Relaxed crystal structures

V2Cr3Si3 (Ibam), relaxed in r2SCAN:
{"group": "Ibam", "cell": {"a": 9.325, "b": 9.311, "c": 4.683}, "sites": [["V", "8j", 0.223, 0.4247, 0], ["Cr", "4a", 0, 0, 0.25], ["Cr", "8j", 0.0744, 0.7267, 0], ["Si", "4b", 0.5, 0, 0.25], ["Si", "8j", 0.1683, 0.1653, 0]]}
